Relaxed crystal structures

Zr2TeSe (R3m), relaxed in r2SCAN:
{"group": "R3m", "cell": {"a": 3.698, "c": 22.601}, "sites": [["Te", "3a", 0, 0, 0], ["Se", "3a", 0, 0, 0.1653], ["Zr", "3a", 0, 0, 0.5794], ["Zr", "3a", 0, 0, 0.7533]]}

YZrAsSe (R3m), relaxed in r2SCAN:
{"group": "R3m", "cell": {"a": 3.973, "c": 19.654}, "sites": [["Y", "3a", 0, 0, 0], ["As", "3a", 0, 0, 0.7477], ["Zr", "3a", 0, 0, 0.4866], ["Se", "3a", 0, 0, 0.2396]]}

GdYSeS (R3m), relaxed in r2SCAN:
{"group": "R3m", "cell": {"a": 3.999, "c": 19.859}, "sites": [["Y", "3a", 0, 0, 0], ["S", "3a", 0, 0, 0.74], ["Gd", "3a", 0, 0, 0.483], ["Se", "3a", 0, 0, 0.2427]]}

GdLuSeS (R3m), relaxed in r2SCAN:
{"group": "R3m", "cell": {"a": 3.927, "c": 19.756}, "sites": [["Lu", "3a", 0, 0, 0], ["S", "3a", 0, 0, 0.7361], ["Gd", "3a", 0, 0, 0.4826], ["Se", "3a", 0, 0, 0.2455]]}

GdLuAsS (R3m), relaxed in r2SCAN:
{"group": "R3m", "cell": {"a": 3.99, "c": 19.489}, "sites": [["Lu", "3a", 0, 0, 0], ["S", "3a", 0, 0, 0.7459], ["Gd", "3a", 0, 0, 0.4993], ["As", "3a", 0, 0, 0.2532]]}

ScZrAsTe (R3m), relaxed in r2SCAN:
{"group": "R3m", "cell": {"a": 3.882, "c": 20.647}, "sites": [["Te", "3a", 0, 0, 0], ["As", "3a", 0, 0, 0.1701], ["Sc", "3a", 0, 0, 0.5716], ["Zr", "3a", 0, 0, 0.7618]]}

ScZrAsTe (P63mc), relaxed in r2SCAN:
{"group": "P6_3mc", "cell": {"a": 3.941, "c": 13.421}, "sites": [["As", "2a", 0, 0, 0], ["Zr", "2b", "1/3", "2/3", 0.1083], ["Te", "2b", "2/3", "1/3", 0.2529], ["Sc", "2b", "1/3", "2/3", 0.3983]]}

ScHfAsTe (R3m), relaxed in r2SCAN:
{"group": "R3m", "cell": {"a": 3.85, "c": 20.617}, "sites": [["Te", "3a", 0, 0, 0], ["As", "3a", 0, 0, 0.1681], ["Sc", "3a", 0, 0, 0.5704], ["Hf", "3a", 0, 0, 0.7611]]}
